Relaxed surfaces of Ba2LaAlO5 (Fmmm)

Miller indices refer to the conventional cell with roughly a = 10.2 Å, b = 9.8 Å, c = 11.4 Å. A slab's termination, or an adsorbate's site, needn't be the most stable one. Unless it was free, the lattice is the bulk crystal's, which may come from another functional.

A (111) slab (8 Al, 16 Ba, 8 La and 40 O atoms), relaxed in r2SCAN+rVV10 with the first 30 atoms held:
72
Lattice="7.4691 0 0 0.9674 12.5861 0 0 0 27.8674" pbc="T T F"
La 2.069 2.727 12.028
La 6.287 9.02 12.028
O 7.128 2.834 12.175
O 3.877 9.127 12.175
Al 5.377 3.033 12.449
Ba 3.735 6.171 12.437
Al 2.127 9.327 12.449
Ba 7.953 12.464 12.437
O 4.498 1.52 12.596
O 1.247 7.813 12.596
Ba 7.469 5.561 12.881
Ba 4.218 11.854 12.881
O 1.625 0.967 13.934
O 5.268 4.081 13.888
O 5.844 7.261 13.934
O 2.017 10.374 13.888
O 2.201 4.147 13.979
O 6.419 10.44 13.979
Ba 7.469 2.667 14.987
Ba 4.218 8.96 14.987
O 6.222 0.415 15.272
O 2.971 6.708 15.272
Ba 3.735 2.057 15.431
Al 2.092 5.194 15.418
Ba 7.953 8.35 15.431
Al 6.31 11.488 15.418
O 7.81 5.394 15.692
O 4.559 11.687 15.692
La 5.4 5.501 15.839
La 2.149 11.794 15.839
O 4.871 2.562 8.381
O 2.551 12.009 8.535
O 6.856 6.218 8.647
Ba 3.31 4.384 8.701
Ba 7.614 10.93 8.887
O 3.777 7.077 9.307
O 1.792 2.433 9.383
Ba 6.928 3.67 9.403
Al 5.56 7.162 9.449
O 6.211 8.812 9.433
Al 1.161 0.774 9.548
Ba 3.8 10.086 9.564
O 6.861 0.776 9.82
La 4.418 1.136 9.938
La 1.101 7.153 9.911
O 1.58 5.203 10.744
O 5.753 11.4 10.689
O 1.327 9.93 10.976
O 1.981 0.489 11.098
O 4.451 3.695 11.083
O 6.073 6.795 11.121
O 1.396 1.433 16.746
O 3.018 4.533 16.785
O 5.488 7.739 16.769
O 7.11 10.884 16.891
O 5.889 3.025 17.123
O 2.683 9.414 17.179
La 3.051 7.092 17.929
La 6.368 1.075 17.957
O 0.608 7.452 18.048
Al 6.308 7.454 18.32
Ba 4.637 10.728 18.304
Al 1.909 1.066 18.418
O 2.225 12.002 18.434
Ba 0.541 4.558 18.464
O 5.677 5.795 18.484
O 3.692 1.151 18.56
Ba 0.822 9.884 18.981
O 0.613 2.01 19.221
Ba 4.159 3.844 19.167
O 5.885 8.805 19.333
O 2.598 5.666 19.486

A (111) slab (8 Al, 16 Ba, 8 La and 40 O atoms), relaxed in r2SCAN+rVV10 with the first 30 atoms held:
72
Lattice="7.4691 0 0 0.9674 12.5861 0 0 0 27.7764" pbc="T T F"
Ba 4.218 0.732 11.947
Ba 0.967 7.025 11.947
O 7.19 4.774 12.232
O 3.939 11.067 12.232
Ba 0.484 0.122 12.391
Al 6.31 3.26 12.379
Ba 4.702 6.415 12.391
Al 3.059 9.553 12.379
O 4.559 3.459 12.653
O 1.308 9.752 12.653
La 2.149 3.566 12.8
La 6.367 9.859 12.8
O 7.19 2.654 13.774
O 3.939 8.947 13.774
O 2.593 1.212 13.888
O 6.811 7.505 13.888
O 2.214 6.062 14.002
O 6.433 12.355 14.002
La 7.255 5.15 14.976
La 4.004 11.443 14.976
O 4.845 5.257 15.124
O 1.594 11.55 15.124
Ba 4.702 2.301 15.385
Al 3.094 5.457 15.398
Ba 1.451 8.594 15.385
Al 7.312 11.75 15.398
O 2.214 3.943 15.544
O 6.433 10.236 15.544
Ba 0.967 1.691 15.829
Ba 5.186 7.984 15.829
O 2.671 9.317 8.103
O 0.79 2.108 8.445
O 5.367 8.442 8.45
La 3.234 7.435 8.782
O 3.767 1.031 9.034
La 6.439 0.789 9.122
O 0.583 7.1 9.21
Al 2.019 1.238 9.392
Ba 4.427 10.691 9.361
Al 6.324 7.429 9.476
Ba 0.392 4.425 9.604
Ba 0.852 9.847 9.64
O 5.422 5.918 9.696
O 2.083 12.322 9.707
Ba 4.15 3.702 9.774
O 6.821 11.729 10.619
O 2.084 2.16 10.938
O 6.332 2.313 10.865
O 2.547 5.092 10.924
O 3.135 8.535 10.93
O 6.327 8.408 11.026
O 6.269 0.182 16.846
O 3.077 0.308 16.751
O 7.32 6.556 16.838
O 6.857 3.624 16.853
O 3.072 6.403 16.911
O 3.55 9.573 17.158
Ba 5.254 5.014 18.002
O 3.982 2.798 18.081
O 0.819 8.981 18.07
Ba 2.051 11.455 18.137
Ba 1.543 4.291 18.173
Al 3.08 1.287 18.301
Al 7.385 7.478 18.385
Ba 5.945 10.612 18.415
O 1.352 1.616 18.566
O 5.637 7.685 18.743
La 2.965 7.927 18.655
La 6.17 1.281 18.994
O 4.037 0.274 19.326
O 1.145 6.608 19.331
O 7.7 11.985 19.674

A (110) slab (6 Al, 12 Ba, 6 La and 30 O atoms), relaxed in r2SCAN+rVV10 with the first 18 atoms held:
54
Lattice="7.0831 0 0 0 11.2262 0 0 0 27.4689" pbc="T T F"
La 5.128 5.613 12.448
Ba 2.597 0 12.489
O 4.863 1.691 12.722
O 4.863 9.535 12.722
O 2.941 3.954 12.823
O 2.941 7.272 12.823
O 0.341 0 13.734
Ba 0.341 2.807 13.734
Al 3.882 2.783 13.734
O 0.341 5.613 13.734
Ba 0.341 8.42 13.734
Al 3.882 8.443 13.734
O 4.824 3.954 14.646
O 4.824 7.272 14.646
O 2.902 1.691 14.747
O 2.902 9.535 14.747
Ba 5.168 0 14.979
La 2.636 5.613 15.021
Ba 5.127 0 8.126
La 2.269 5.613 8.363
O 1.321 3.815 9.231
O 1.321 7.412 9.231
O 6.038 1.9 9.281
O 6.038 9.327 9.281
O 3.676 5.613 9.888
O 4.021 0 10.192
Al 0.108 2.871 10.173
Al 0.108 8.355 10.173
Ba 3.752 2.72 10.434
Ba 3.752 8.507 10.434
O 0.956 1.746 11.248
O 6.287 4 11.244
O 6.287 7.226 11.244
O 0.956 9.48 11.248
La 6.27 0 11.464
Ba 1.383 5.613 11.493
La 1.495 0 16.005
Ba 6.381 5.613 15.976
O 6.808 1.746 16.221
O 1.477 4 16.225
O 1.477 7.226 16.225
O 6.808 9.48 16.221
Ba 4.012 2.72 17.035
Ba 4.012 8.507 17.035
O 3.744 0 17.276
Al 0.573 2.871 17.296
Al 0.573 8.355 17.296
O 4.089 5.613 17.581
O 1.727 1.9 18.188
O 6.443 3.815 18.237
O 6.443 7.412 18.237
O 1.727 9.327 18.188
La 5.496 5.613 19.106
Ba 2.637 0 19.343

A (011) slab (6 Al, 12 Ba, 6 La and 30 O atoms), relaxed in r2SCAN+rVV10 with the first 24 atoms held:
54
Lattice="7.576 0 0 0 9.8551 0 0 0 27.1095" pbc="T T F"
O 2.049 4.928 11.526
Ba 0.371 2.464 11.67
La 4.159 3.136 11.67
La 4.159 6.719 11.67
Ba 0.371 7.391 11.67
O 6.268 4.928 11.813
O 5.412 1.41 12.806
O 5.412 8.445 12.806
Ba 2.957 0 12.996
O 0.392 0 13.354
Al 6.221 0 13.539
O 2.45 2.464 13.555
Al 6.255 4.928 13.57
O 2.45 7.391 13.555
O 4.508 4.928 13.755
Ba 1.943 4.928 14.114
O 7.065 3.518 14.304
O 7.065 6.337 14.304
O 6.208 0 15.296
La 0.741 1.791 15.44
Ba 4.529 2.464 15.44
Ba 4.529 7.391 15.44
La 0.741 8.064 15.44
O 2.851 0 15.583
O 2.292 0.078 8.141
La 0.416 1.691 8.17
Ba 3.175 7.44 8.231
O 1.228 3.454 9.137
Ba 6.391 5.05 9.141
O 1.245 6.23 9.094
O 6.173 2.312 9.227
O 3.846 4.943 9.624
Al 2.096 4.851 9.765
O 5.434 7.393 9.806
Al 2.167 0.079 9.885
O 0.44 0.32 10.113
Ba 5.407 0.021 10.228
O 2.795 8.457 10.59
O 3.033 1.398 10.687
O 1.867 3.53 16.422
O 2.105 6.326 16.519
Ba 7.069 4.907 16.881
O 4.46 4.607 16.996
Al 2.734 4.848 17.224
Al 2.804 0.076 17.345
O 7.042 7.389 17.303
O 1.054 9.84 17.485
O 6.303 2.615 17.882
O 3.672 1.473 17.972
O 3.655 8.552 18.015
Ba 6.085 9.733 17.968
La 4.485 3.237 18.939
Ba 1.725 7.343 18.879
O 2.608 4.849 18.968

A (111) slab (12 Al, 24 Ba, 12 La and 60 O atoms), relaxed in r2SCAN+rVV10 with the first 42 atoms held:
108
Lattice="7.4691 0 0 0.9674 12.5861 0 0 0 33.8555" pbc="T T F"
O 1.625 0.967 13.934
O 5.268 4.081 13.888
O 5.844 7.261 13.934
O 2.017 10.374 13.888
O 2.201 4.147 13.979
O 6.419 10.44 13.979
Ba 7.469 2.667 14.987
Ba 4.218 8.96 14.987
O 6.222 0.415 15.272
O 2.971 6.708 15.272
Ba 3.735 2.057 15.431
Al 2.092 5.194 15.418
Ba 7.953 8.35 15.431
Al 6.31 11.488 15.418
O 7.81 5.394 15.692
O 4.559 11.687 15.692
La 5.4 5.501 15.839
La 2.149 11.794 15.839
O 2.971 4.589 16.814
O 7.19 10.882 16.814
O 5.844 3.147 16.928
O 2.593 9.44 16.928
O 1.247 1.704 17.042
O 5.465 7.997 17.042
La 6.287 0.792 18.016
La 3.037 7.085 18.016
O 3.877 0.899 18.163
O 0.627 7.192 18.163
Al 2.127 1.099 18.437
Ba 0.484 4.236 18.425
Al 6.345 7.392 18.437
Ba 4.702 10.529 18.425
O 5.465 5.878 18.584
O 2.214 12.171 18.584
Ba 4.218 3.626 18.869
Ba 0.967 9.919 18.869
O 2.017 2.146 19.876
O 2.593 5.326 19.922
O 6.236 8.439 19.876
O 6.811 11.619 19.922
O 6.419 2.212 19.967
O 3.168 8.505 19.967
O 4.88 2.563 8.386
O 2.565 12 8.523
O 6.878 6.207 8.625
Ba 3.306 4.365 8.674
Ba 7.618 10.929 8.868
O 3.799 7.05 9.281
O 1.801 2.418 9.374
Ba 6.944 3.667 9.397
Al 5.58 7.141 9.428
O 6.231 8.79 9.437
Al 1.172 0.76 9.536
Ba 3.807 10.068 9.545
O 6.874 0.768 9.806
La 4.439 1.123 9.938
La 1.13 7.12 9.893
O 5.736 11.397 10.647
O 1.577 5.186 10.732
O 1.291 10.017 10.98
O 1.981 0.487 11.1
O 4.367 3.712 11.093
O 6.076 6.76 11.106
La 2.068 2.702 12.003
La 6.327 8.986 11.986
O 7.085 2.911 12.104
O 3.844 9.112 12.111
Al 5.341 3.074 12.429
Ba 3.79 6.173 12.389
Al 2.106 9.352 12.404
Ba 7.988 12.496 12.437
O 1.219 7.827 12.485
O 4.552 1.513 12.577
Ba 7.468 5.555 12.906
Ba 4.248 11.852 12.875
Ba 4.219 0.738 20.95
Ba 0.938 7.027 20.98
O 7.136 4.78 21.278
Al 6.346 3.219 21.427
Ba 4.667 6.384 21.419
O 3.966 11.052 21.371
Ba 0.428 0.12 21.467
Al 3.079 9.527 21.452
O 1.342 9.768 21.744
O 4.603 3.382 21.752
La 2.15 3.591 21.853
La 6.328 9.893 21.87
O 6.578 12.119 22.75
O 7.32 2.581 22.762
O 2.237 5.806 22.756
O 3.895 8.862 22.875
O 2.641 1.107 23.123
O 6.919 7.482 23.209
La 7.248 5.17 23.918
O 4.814 5.525 24.05
La 4.056 11.759 23.962
Al 3.046 5.533 24.32
Ba 1.379 8.811 24.31
O 6.424 10.089 24.418
Al 7.075 11.739 24.428
Ba 4.744 2.627 24.459
O 2.418 3.875 24.482
O 1.387 11.829 24.575
Ba 5.036 7.95 24.988
O 4.809 0.087 25.231
Ba 0.912 1.928 25.182
O 2.621 6.879 25.332
O 6.807 3.731 25.47
